Relaxed structures from a DFT study of an adlayer of NO on Ni(111)

They can include metastable forms and reference structures, such as a clean host or a free molecule. Learned potentials proposed many of the starting structures, and made any amorphous part.

A slab (N14Ni64O14, net moment 28.3 μB), relaxed in rev-vdW-DF2 with the first 32 atoms held:
92
Lattice="9.8909 0 0 -4.9455 8.5658 0 0 0 22.5" pbc="T T F"
Ni 0 0 6
Ni 2.473 0 6
Ni 4.946 0 6
Ni 7.418 0 6
Ni -1.236 2.141 6
Ni 1.236 2.141 6
Ni 3.709 2.141 6
Ni 6.182 2.141 6
Ni -2.473 4.283 6
Ni 0 4.283 6
Ni 2.473 4.283 6
Ni 4.946 4.283 6
Ni -3.709 6.424 6
Ni -1.236 6.424 6
Ni 1.236 6.424 6
Ni 3.709 6.424 6
Ni 0 1.428 8.019
Ni 2.473 1.428 8.019
Ni 4.946 1.428 8.019
Ni 7.418 1.428 8.019
Ni -1.236 3.569 8.019
Ni 1.236 3.569 8.019
Ni 3.709 3.569 8.019
Ni 6.182 3.569 8.019
Ni -2.473 5.71 8.019
Ni 0 5.71 8.019
Ni 2.473 5.71 8.019
Ni 4.946 5.71 8.019
Ni -3.709 7.852 8.019
Ni -1.236 7.852 8.019
Ni 1.236 7.852 8.019
Ni 3.709 7.852 8.019
Ni 1.228 0.705 10.012
Ni 3.724 0.705 10.012
Ni 6.197 0.715 10.031
Ni 8.647 0.715 10.031
Ni -0.002 2.857 10.031
Ni 2.476 2.867 10.012
Ni 4.955 2.857 10.031
Ni 1.231 5.003 10.031
Ni 3.721 5.003 10.031
Ni -2.469 7.129 10.031
Ni 0.006 7.125 10.031
Ni 4.946 7.125 10.031
Ni 7.422 2.855 10.053
Ni -1.234 4.994 10.053
Ni 6.187 4.994 10.053
Ni 2.476 7.136 10.062
Ni 2.479 0.036 12.057
Ni 1.275 2.119 12.055
Ni 3.681 2.118 12.057
Ni 2.478 4.28 12.067
Ni -4.941 8.562 12.067
Ni 0.007 8.562 12.066
Ni 7.424 0.013 12.198
Ni -1.197 2.138 12.167
Ni 6.153 2.138 12.167
Ni 4.933 4.25 12.169
Ni -2.468 4.28 12.181
Ni 0.023 4.251 12.167
Ni 1.228 6.413 12.198
Ni 3.728 6.413 12.2
Ni -3.687 6.452 12.169
Ni -1.248 6.451 12.167
N 2.476 1.426 13.308
N 6.103 0.705 13.38
N 8.744 0.705 13.38
N 0.179 2.752 13.368
N 4.776 2.752 13.369
N 7.424 2.833 13.39
N 1.289 4.924 13.38
N 3.667 4.924 13.38
N -1.214 5.003 13.39
N 6.17 5.004 13.39
N 2.478 7.135 13.414
N -0.032 7.211 13.38
N 4.987 7.211 13.38
N -2.468 7.337 13.369
O 2.476 1.426 14.507
O 6.094 0.723 14.571
O 8.752 0.723 14.571
O 0.207 2.736 14.558
O 4.749 2.735 14.559
O 7.423 2.838 14.583
O 1.277 4.907 14.571
O 3.677 4.907 14.572
O -1.22 5.001 14.583
O 6.175 5.001 14.583
O 2.477 7.135 14.605
O -0.052 7.21 14.571
O 5.007 7.21 14.572
O -2.467 7.369 14.559

A slab (N14Ni64O14, net moment 28.1 μB), relaxed in rev-vdW-DF2 with the first 32 atoms held:
92
Lattice="9.8909 0 0 -4.9455 8.5658 0 0 0 22.5" pbc="T T F"
Ni 0 0 6
Ni 2.473 0 6
Ni 4.946 0 6
Ni 7.418 0 6
Ni -1.236 2.141 6
Ni 1.236 2.141 6
Ni 3.709 2.141 6
Ni 6.182 2.141 6
Ni -2.473 4.283 6
Ni 0 4.283 6
Ni 2.473 4.283 6
Ni 4.946 4.283 6
Ni -3.709 6.424 6
Ni -1.236 6.424 6
Ni 1.236 6.424 6
Ni 3.709 6.424 6
Ni 0 1.428 8.019
Ni 2.473 1.428 8.019
Ni 4.946 1.428 8.019
Ni 7.418 1.428 8.019
Ni -1.236 3.569 8.019
Ni 1.236 3.569 8.019
Ni 3.709 3.569 8.019
Ni 6.182 3.569 8.019
Ni -2.473 5.71 8.019
Ni 0 5.71 8.019
Ni 2.473 5.71 8.019
Ni 4.946 5.71 8.019
Ni -3.709 7.852 8.019
Ni -1.236 7.852 8.019
Ni 1.236 7.852 8.019
Ni 3.709 7.852 8.019
Ni 1.244 0.702 10.03
Ni 3.709 0.699 10.031
Ni 6.182 0.709 10.033
Ni 8.661 0.71 10.034
Ni 4.949 2.848 10.015
Ni 0.002 2.852 10.024
Ni 7.422 2.856 10.035
Ni -1.239 5.002 10.031
Ni 3.701 4.988 10.036
Ni 6.197 5.003 10.024
Ni -0.008 7.138 10.032
Ni 2.472 7.138 10.016
Ni 4.962 7.141 10.024
Ni 2.475 2.868 10.053
Ni 1.254 4.986 10.054
Ni -2.47 7.135 10.072
Ni 4.917 4.255 12.03
Ni 3.677 6.403 12.03
Ni -1.221 2.143 12.13
Ni 6.172 2.14 12.125
Ni 1.248 2.178 12.066
Ni 3.707 2.176 12.063
Ni 0.042 4.264 12.066
Ni 1.271 6.395 12.064
Ni 2.473 8.548 12.125
Ni 0.005 -0.001 12.162
Ni 2.473 0.033 12.194
Ni -2.465 4.276 12.164
Ni -1.202 6.397 12.194
Ni 6.138 6.391 12.2
Ni 0.001 8.56 12.169
Ni 2.46 4.269 12.321
N 7.421 1.423 13.34
N 0.062 1.486 13.342
N 4.89 1.484 13.343
N 2.478 1.627 13.338
N -1.147 3.583 13.343
N 6.098 3.583 13.33
N 0.182 5.605 13.339
N 4.749 5.591 13.297
N 1.264 7.766 13.342
N 3.686 7.762 13.328
N -2.477 5.7 13.396
N -3.714 7.843 13.396
N -1.235 7.846 13.396
N 2.515 4.3 14.047
O 7.422 1.423 14.534
O 0.05 1.491 14.535
O 4.904 1.493 14.535
O 2.476 1.597 14.535
O -1.148 3.568 14.536
O 6.088 3.573 14.522
O 0.156 5.618 14.535
O 4.7 5.561 14.495
O 1.28 7.772 14.535
O 3.672 7.758 14.521
O -2.479 5.676 14.59
O -3.736 7.852 14.589
O -1.216 7.856 14.589
O 2.036 4.021 15.056

A slab (N14Ni64O14, net moment 28.9 μB), relaxed in rev-vdW-DF2 with the first 32 atoms held:
92
Lattice="9.8909 0 0 -4.9455 8.5658 0 0 0 22.5" pbc="T T F"
Ni 0 0 6
Ni 2.473 0 6
Ni 4.946 0 6
Ni 7.418 0 6
Ni -1.236 2.141 6
Ni 1.236 2.141 6
Ni 3.709 2.141 6
Ni 6.182 2.141 6
Ni -2.473 4.283 6
Ni 0 4.283 6
Ni 2.473 4.283 6
Ni 4.946 4.283 6
Ni -3.709 6.424 6
Ni -1.236 6.424 6
Ni 1.236 6.424 6
Ni 3.709 6.424 6
Ni 0 1.428 8.019
Ni 2.473 1.428 8.019
Ni 4.946 1.428 8.019
Ni 7.418 1.428 8.019
Ni -1.236 3.569 8.019
Ni 1.236 3.569 8.019
Ni 3.709 3.569 8.019
Ni 6.182 3.569 8.019
Ni -2.473 5.71 8.019
Ni 0 5.71 8.019
Ni 2.473 5.71 8.019
Ni 4.946 5.71 8.019
Ni -3.709 7.852 8.019
Ni -1.236 7.852 8.019
Ni 1.236 7.852 8.019
Ni 3.709 7.852 8.019
Ni 1.228 0.724 10.025
Ni 3.713 0.746 10.008
Ni 6.198 0.723 10.026
Ni 8.658 0.721 10.042
Ni -1.233 4.997 10.035
Ni 1.258 4.974 10.026
Ni 6.168 4.974 10.025
Ni -2.467 7.137 10.01
Ni 0.001 7.137 10.009
Ni 2.482 7.128 10.006
Ni 4.943 7.129 10.005
Ni 0.003 2.853 10.054
Ni 2.466 2.86 10.057
Ni 4.96 2.86 10.058
Ni 7.422 2.852 10.054
Ni 3.713 4.948 10.123
Ni 2.498 0.043 12.018
Ni 4.932 0.041 12.02
Ni 1.246 6.38 12.021
Ni 6.183 6.379 12.019
Ni 3.715 2.308 12.101
Ni 0.058 4.313 12.095
Ni 7.371 4.313 12.096
Ni 3.715 6.337 12.061
Ni 2.479 8.538 12.13
Ni 4.953 8.539 12.127
Ni -1.23 2.216 12.21
Ni 1.279 2.181 12.209
Ni 6.152 2.179 12.213
Ni -1.231 6.46 12.164
Ni 2.475 4.365 12.851
Ni 4.955 4.365 12.851
N 1.322 0.562 13.327
N 6.108 0.562 13.328
N -2.544 5.718 13.323
N 0.081 5.718 13.323
N 2.451 6.995 13.254
N 4.98 6.996 13.252
N -1.231 8.054 13.299
N 8.66 0.735 13.364
N 0.035 3.02 13.402
N 7.393 3.02 13.403
N 2.538 2.675 13.543
N 4.89 2.674 13.544
O 1.318 0.458 14.513
O 6.112 0.458 14.514
O -2.527 5.764 14.524
O 0.065 5.763 14.524
O 2.436 7.031 14.462
O 4.994 7.031 14.461
O -1.231 8.076 14.496
O 8.661 0.7 14.558
O 0.021 3.042 14.6
O 7.409 3.042 14.602
O 2.549 2.345 14.694
O 4.877 2.343 14.695
N 2.633 4.922 14.707
N 4.794 4.92 14.705
O 2.264 4.535 15.728
O 5.166 4.534 15.725
